Relaxed point defects in Ru4SeS7 (Pm)

Each is one defect in a periodic cell, named by the atoms that it adds and removes. Nearby atoms may have rearranged, and its site needn't be the most stable one. Unless it was free, the lattice is the bulk crystal's, which may come from another functional.

One Ru vacancy (Ru47S84Se12, charge -2), relaxed in r2SCAN:
143
Lattice="4.6581 -7.2033 11.4145 -4.6581 -7.2033 -11.4145 9.1771 0 -11.3341" pbc="T T T"
S 3.605 -7.203 -19.249
S 5.927 -9.01 -17.737
S 5.926 -5.397 -17.736
Ru 4.522 -7.203 -17.097
S 3.15 -9.005 -16.397
S 3.149 -5.401 -16.396
S 5.486 -10.805 -14.873
Se 0.848 -7.204 -14.912
Se 5.463 -7.203 -14.891
S 5.486 -3.6 -14.873
Ru 2.272 -9.037 -14.205
Ru 6.883 -9.036 -14.179
Ru 2.27 -5.37 -14.206
Ru 6.882 -5.369 -14.179
S -1.023 -7.204 -13.547
S 3.589 -7.203 -13.517
S 8.203 -7.203 -13.49
S 1.339 -9.014 -12.055
S 1.339 -5.395 -12.054
S 5.95 -9.015 -12.028
S 5.95 -5.392 -12.027
Ru 4.559 -10.8 -11.356
Ru -0.068 -7.204 -11.441
Ru 4.535 -7.203 -11.399
Ru 9.153 -7.203 -11.374
Ru 4.558 -3.607 -11.356
S -1.46 -9.032 -10.765
S -1.46 -5.374 -10.765
S 7.74 -12.596 -10.685
S 3.169 -9.007 -10.699
S 7.787 -9.019 -10.678
S 3.169 -5.399 -10.699
S 7.787 -5.388 -10.678
S 7.74 -1.808 -10.687
Se -3.794 -7.203 -9.351
S 0.89 -10.805 -9.207
S 5.496 -10.801 -9.172
Se 0.856 -7.203 -9.224
Se 5.479 -7.203 -9.195
S 0.89 -3.601 -9.207
S 5.496 -3.605 -9.172
Ru 6.883 -12.55 -8.485
Ru -2.336 -9.024 -8.542
Ru 2.284 -9.034 -8.512
Ru 6.899 -9.032 -8.489
Ru -2.336 -5.383 -8.541
Ru 2.284 -5.373 -8.512
Ru 6.899 -5.374 -8.489
Ru 6.883 -1.856 -8.486
S -1.023 -7.204 -7.86
S 3.696 -10.802 -7.832
S 8.305 -10.802 -7.811
S 3.606 -7.204 -7.822
S 8.225 -7.204 -7.799
S 3.696 -3.605 -7.832
S 8.305 -3.605 -7.811
S 1.359 -9.017 -6.364
S 1.359 -5.391 -6.364
S 5.978 -12.6 -6.334
S 5.978 -9.017 -6.335
S 10.59 -9.02 -6.311
S 5.978 -5.391 -6.335
S 10.59 -5.389 -6.31
S 5.978 -1.808 -6.335
Ru -0.019 -10.806 -5.69
Ru 4.594 -10.806 -5.663
Ru -0.054 -7.203 -5.736
Ru 4.563 -7.203 -5.705
Ru 9.175 -7.204 -5.679
Ru -0.019 -3.601 -5.691
Ru 4.594 -3.601 -5.663
Ru 9.206 -10.808 -5.64
Ru 9.205 -3.6 -5.641
S 3.194 -12.605 -5.004
S -1.417 -9.01 -5.034
S 3.197 -9.009 -5.007
S 7.815 -9.01 -4.979
S -1.418 -5.396 -5.033
S 3.197 -5.397 -5.007
S 7.815 -5.396 -4.979
S 3.194 -1.801 -5.004
S 0.923 -10.804 -3.508
S 5.532 -10.801 -3.486
Se 0.896 -7.203 -3.528
Se 5.516 -7.203 -3.5
Se 10.133 -7.204 -3.469
S 0.923 -3.602 -3.508
S 5.533 -3.604 -3.486
Ru 2.334 -12.556 -2.818
Ru 2.321 -9.033 -2.821
Ru 6.938 -9.034 -2.796
Ru 11.548 -9.036 -2.78
Ru 2.321 -5.374 -2.82
Ru 6.936 -5.372 -2.796
Ru 11.545 -5.371 -2.779
Ru 2.335 -1.851 -2.818
S -0.878 -10.814 -2.165
S -0.878 -3.594 -2.165
S 3.734 -10.802 -2.146
S 8.34 -10.806 -2.111
S 3.641 -7.204 -2.129
S 8.265 -7.203 -2.097
S 3.734 -3.606 -2.146
S 8.34 -3.602 -2.111
S 12.876 -7.204 -2.047
S 1.391 -9.026 -0.665
S 1.391 -5.382 -0.665
S 1.454 -12.587 -0.638
S 6.01 -9.012 -0.642
S 10.65 -9.036 -0.574
S 6.01 -5.396 -0.642
S 10.65 -5.372 -0.573
S 1.454 -1.822 -0.639
Ru 0.01 -10.808 0.004
Ru 4.636 -10.798 0.029
Ru 4.593 -7.203 -0.013
Ru 9.203 -7.203 0.03
Ru 0.01 -3.599 0.004
Ru 4.636 -3.61 0.03
S 3.227 -9.008 0.687
S 7.841 -9.003 0.714
S 3.227 -5.398 0.687
S 7.841 -5.403 0.714
S 0.931 -10.812 2.178
Se 0.921 -7.204 2.165
Se 5.533 -7.204 2.195
Se 10.151 -7.203 2.227
S 0.931 -3.595 2.178
Ru 2.339 -9.039 2.872
Ru 6.949 -9.037 2.899
Ru 2.339 -5.369 2.872
Ru 6.949 -5.37 2.899
S 3.737 -10.815 3.553
S 3.661 -7.204 3.571
S 8.274 -7.204 3.59
S 3.738 -3.593 3.553
S 6.024 -9.013 5.057
S 6.024 -5.394 5.057
Ru 4.606 -7.203 5.689
Ru 9.22 -7.203 5.71
S 3.245 -9.008 6.388
S 3.245 -5.399 6.389
Se 5.517 -7.204 7.942
